Relaxed structures: I4/mmm In(101) on Pnnm PtGe2(110)

5 cells of In(101) on 2 of PtGe2(110), with [10-1] along [001]; the film is strained by +2.5% and +2.0% in the plane and −3.7% along its normal. The learned potential PET-MAD placed the film on the substrate, for up to three pairs of terminations. DFT then relaxed up to 6 Å on each side of the interface, with the rest of the substrate held and the rest of the film rigid, and the same atoms of each slab alone.

The interface (Ge24In25Pt12), relaxed in r2SCAN+rVV10:
61
Lattice="-5.8771 0 0 -2.9385 -8.4735 0 0 0 38.4" pbc="T T F"
Ge -5.875 -3.143 7.357
Ge -2.937 -3.143 7.357
Ge -7.345 -7.282 8.098
Ge -4.407 -7.282 8.098
Pt -7.345 -4.918 8.778
Pt -4.406 -4.918 8.778
Pt -5.878 -0.744 8.778
Pt -2.939 -0.744 8.778
Ge -4.409 -2.563 9.729
Ge -1.47 -2.563 9.729
Ge -5.877 -5.615 10.7
Ge -2.938 -5.615 10.7
Ge -5.876 -8.073 11.025
Ge -2.937 -8.073 11.025
Ge -4.407 -2.677 12.197
Ge -1.469 -2.677 12.197
Pt -5.877 -4.56 12.982
Pt -2.938 -4.56 12.982
Pt -4.408 -0.323 12.982
Pt -1.469 -0.323 12.982
Ge -7.344 -6.444 13.822
Ge -4.408 -6.446 13.799
Ge -5.88 -1.058 14.902
Ge -2.937 -0.986 14.952
Ge -5.9 -3.521 15.26
Ge -2.93 -3.466 15.252
Ge -4.314 -6.547 16.25
Ge -7.424 -6.548 16.287
Pt -2.941 -8.466 17.157
Pt -5.868 -8.318 17.217
Pt -4.396 -4.188 17.167
Pt -1.491 -4.211 17.221
Ge -4.404 -1.824 17.959
Ge -1.462 -1.839 17.978
Ge -5.813 -5.817 18.526
Ge -2.927 -4.825 19.238
In -3.236 -7.483 19.787
In -6.288 -8.282 20.186
In -4.106 -2.887 20.741
In -1.032 -1.849 20.745
In -6.545 -4.971 21.16
In -4.785 -7.951 23.117
In -7.823 -6.555 23.317
In -4.669 -1.224 23.318
In -4.515 -4.653 23.415
In -1.752 -2.903 23.477
In -8.604 -8.187 25.931
In -5.666 -6.492 25.931
In -2.727 -4.798 25.931
In -5.666 -3.103 25.931
In -2.727 -1.408 25.931
In -6.661 -8.194 28.466
In -3.722 -6.5 28.466
In -6.661 -4.805 28.466
In -3.722 -3.11 28.466
In -0.784 -1.416 28.466
In -4.713 -8.184 31.108
In -7.652 -6.489 31.108
In -4.713 -4.795 31.108
In -1.775 -3.1 31.108
In -4.713 -1.405 31.108

The strained slab of I4/mmm In(101) alone (In25), relaxed in r2SCAN+rVV10:
25
Lattice="-5.8771 0 0 -2.9385 -8.4735 0 0 0 24" pbc="T T F"
In -6.643 -7.978 6.828
In -3.705 -6.284 6.828
In -6.643 -4.589 6.828
In -3.705 -2.894 6.828
In -0.766 -1.199 6.828
In -4.701 -7.979 9.467
In -7.64 -6.284 9.467
In -4.701 -4.59 9.467
In -1.763 -2.895 9.467
In -4.701 -1.2 9.467
In -8.638 -7.973 11.995
In -5.699 -6.278 11.995
In -2.76 -4.583 11.995
In -5.699 -2.889 11.995
In -2.76 -1.194 11.995
In -6.694 -7.98 14.531
In -3.755 -6.286 14.531
In -6.694 -4.591 14.531
In -3.755 -2.896 14.531
In -0.817 -1.202 14.531
In -4.747 -7.97 17.172
In -7.685 -6.275 17.172
In -4.747 -4.58 17.172
In -1.808 -2.886 17.172
In -4.747 -1.191 17.172
